Relaxed surfaces of Rb7GdCe4S12 (P2/m)

Miller indices refer to the conventional cell with roughly a = 7.3 Å, b = 12.8 Å, c = 8.1 Å, beta = 107.9°. A slab's termination, or an adsorbate's site, needn't be the most stable one. Unless it was free, the lattice is the bulk crystal's, which may come from another functional.

A (131) slab (16 Ce, 4 Gd, 28 Rb and 48 S atoms, net moment 36 μB), relaxed in r2SCAN:
96
Lattice="12.4525 0 0 4.902 18.6227 0 0 0 25.9519" pbc="T T F"
Rb 2.524 0.479 7.911
S 14.223 15.551 8.017
S 7.012 15.874 7.987
Rb 8.766 0.468 8.068
S 13.859 10.088 8.124
Rb 7.811 12.768 8.056
S 5.668 1.044 8.196
Rb 11.682 3.591 8.223
S 8.23 4.036 8.175
Rb 2.069 6.822 8.181
Rb 10.711 16.006 8.2
S 11.079 7.068 8.263
Rb 4.922 9.82 8.261
S 4.326 13.119 8.356
Ce 14.04 12.815 8.522
Ce 4.49 15.889 8.512
S 11.848 0.025 8.645
Ce 5.477 3.621 8.569
S 2.696 3.691 8.648
Ce 8.343 6.733 8.573
S 8.375 9.534 8.584
S 11.212 12.603 8.594
S 5.503 6.524 8.671
Gd 11.186 9.784 8.656
S 13.884 12.702 11.175
S 4.668 16.17 11.162
S 5.337 3.763 11.299
S 8.156 6.798 11.284
S 11.049 9.862 11.314
S 8.316 12.414 11.33
Rb 7.8 15.867 11.327
Rb 13.981 15.9 11.324
Rb 5.79 0.309 11.365
Ce 12.055 0.35 11.369
S 2.359 0.708 11.352
Ce 2.456 3.447 11.387
Rb 8.734 3.513 11.418
Rb 14.472 9.553 11.412
Rb 11.614 6.54 11.455
Gd 5.317 6.594 11.472
Ce 8.18 9.691 11.487
Rb 4.922 12.762 11.529
Ce 11.083 12.784 11.466
S 12.094 3.234 11.635
S 5.371 9.38 11.643
S 9.28 0.412 11.741
S 2.552 6.298 11.671
S 10.894 15.526 11.703
S 8.074 9.42 14.211
S 11.362 12.928 14.249
S 11.984 0.452 14.309
S 2.35 3.533 14.281
S 5.26 6.598 14.317
Rb 4.882 15.692 14.423
Ce 9.175 0.14 14.465
Rb 2.882 0.278 14.54
Gd 12.037 3.238 14.48
Rb 5.741 3.291 14.497
Rb 8.62 6.318 14.534
Ce 11.174 15.669 14.486
Ce 2.446 6.385 14.565
S 2.543 9.123 14.6
Ce 5.3 9.481 14.583
Rb 11.565 9.522 14.587
Rb 8.276 12.554 14.628
Rb 14.457 12.587 14.625
S 13.94 16.04 14.622
S 11.208 18.592 14.638
S 9.199 3.033 14.668
S 12.017 6.068 14.652
S 5.136 12.284 14.79
S 8.372 15.752 14.776
Gd 6.169 0.048 17.296
S 11.852 3.307 17.281
S 2.206 6.141 17.304
S 5.507 9.806 17.307
S 8.98 0.297 17.368
Ce 9.011 3.098 17.379
Ce 11.877 6.21 17.383
Ce 5.314 12.565 17.44
Ce 8.216 15.639 17.43
S 11.045 15.851 17.358
S 5.478 15.335 17.596
Rb 12.432 0.011 17.691
S 6.275 2.763 17.689
Rb 5.672 6.24 17.729
Rb 2.833 3.009 17.771
S 9.124 5.795 17.777
S 11.686 8.787 17.756
Rb 11.546 12.448 17.752
S 8.397 18.366 17.828
Rb 8.589 9.363 17.884
S 8.034 12.903 17.935
Rb 14.445 15.686 17.896
Rb 14.831 9.352 18.041
S 15.244 12.58 17.965

A (10-1) slab (8 Ce, 2 Gd, 14 Rb and 24 S atoms, net moment 18 μB), relaxed in r2SCAN with the first 24 atoms held:
48
Lattice="9.0637 0 0 0 12.7953 0 0 0 25.7605" pbc="T T F"
S 6.555 2.076 11.105
S 6.555 10.719 11.105
S 1.192 6.398 11.298
Rb 3.925 0 11.36
Gd 8.457 0 11.36
Rb 3.925 4.287 11.36
Ce 8.457 4.263 11.36
S 6.659 6.398 11.421
Rb 3.925 8.508 11.36
Ce 8.457 8.532 11.36
S 1.296 2.076 11.614
S 1.296 10.719 11.614
S 8.39 3.939 14.147
S 8.39 8.857 14.147
S 8.554 0 14.176
Rb 5.888 1.978 14.458
Ce 1.356 2.128 14.458
Rb 1.356 6.398 14.458
Rb 5.888 6.398 14.458
Ce 1.356 10.668 14.458
Rb 5.888 10.817 14.458
S 3.222 0 14.74
S 3.386 3.939 14.769
S 3.386 8.857 14.769
Rb 6.408 6.398 7.958
S 4.704 0 8.09
Rb 1.902 1.958 8.115
S 4.478 3.829 8.12
Rb 1.88 6.398 8.089
S 4.478 8.966 8.12
Rb 1.902 10.838 8.115
Ce 6.401 2.125 8.435
Ce 6.401 10.671 8.435
S 8.286 0 8.557
S 8.434 3.918 8.567
S 8.434 8.877 8.567
S 1.479 2.096 17.327
S 1.479 10.699 17.327
Gd 3.391 0 17.385
Ce 3.43 4.245 17.436
Ce 3.43 8.55 17.436
S 5.229 6.398 17.633
Rb 7.947 4.277 17.658
Rb 7.947 8.519 17.658
Rb 7.868 0 17.771
S 5.143 2.074 17.803
S 1.654 6.398 17.808
S 5.143 10.721 17.803

A (001) slab (8 Ce, 2 Gd, 14 Rb and 24 S atoms, net moment 18 μB), relaxed in r2SCAN with the first 18 atoms held:
48
Lattice="7.3353 0 0 0 12.7953 0 0 0 31.2133" pbc="T T F"
S 7.329 0 13.204
S 3.658 2.076 13.249
S 3.658 10.719 13.249
S 0.107 3.939 13.327
S 3.336 6.398 13.331
S 0.107 8.857 13.327
Rb 4.85 0 15.607
Rb 1.183 1.978 15.607
Rb 4.85 4.287 15.607
Rb 1.183 6.398 15.607
Rb 4.85 8.508 15.607
Rb 1.183 10.817 15.607
S 2.258 3.939 17.887
S 6.365 6.398 17.883
S 2.258 8.857 17.887
S 2.371 0 18.01
S 6.043 2.076 17.964
S 6.043 10.719 17.964
Rb 3.488 11.22 8.23
Rb 7.321 4.117 8.373
Rb 7.289 8.455 8.427
S 1.589 6.372 10.109
S 4.713 8.98 10.108
S 4.761 3.852 10.232
S 1.179 10.711 10.296
S 4.847 0.034 10.43
S 1.184 2.065 10.37
Rb 6.074 6.409 11.721
Gd 2.423 0.029 11.792
Ce 6.096 2.116 11.791
Ce 2.455 4.245 11.754
Ce 2.436 8.526 11.776
Ce 6.081 10.704 11.791
Ce 3.615 2.129 19.431
Ce 3.611 10.658 19.41
Gd 7.282 12.768 19.41
Ce 7.288 4.281 19.453
Rb 3.542 6.413 19.523
Ce 7.273 8.536 19.468
S 1.176 10.706 20.824
S 4.876 0.011 20.885
S 1.208 1.991 20.951
S 4.975 3.918 21.043
S 4.999 8.979 20.978
S 0.679 6.398 21.057
Rb 5.404 6.536 22.813
Rb 2.51 12.478 22.898
Rb 6.218 1.942 22.983
